Relaxed crystal structures

CdTeF6 (R-3), relaxed in r2SCAN:
{"group": "R-3", "cell": {"a": 5.426, "c": 15.363}, "sites": [["Cd", "3a", 0, 0, 0], ["Te", "3b", 0, 0, 0.5], ["F", "18f", 0.0121, 0.3697, 0.2463]]}

HgPtF6 (R-3), relaxed in r2SCAN:
{"group": "R-3", "cell": {"a": 5.127, "c": 14.894}, "sites": [["Hg", "3a", 0, 0, 0], ["Pt", "3b", 0, 0, 0.5], ["F", "18f", 0.0411, 0.3479, 0.2434]]}

BiIrF6 (R-3), relaxed in r2SCAN:
{"group": "R-3", "cell": {"a": 6.812, "c": 7.005}, "sites": [["Ir", "3a", 0, 0, 0], ["Bi", "3b", 0, 0, 0.5], ["F", "18f", 0.1782, 0.2369, 0.1947]]}

HgPtF6 (R-3), relaxed in r2SCAN:
{"group": "R-3", "cell": {"a": 7.289, "c": 6.545}, "sites": [["Pt", "3a", 0, 0, 0], ["Hg", "3b", 0, 0, 0.5], ["F", "18f", 0.1727, 0.2183, 0.1957]]}
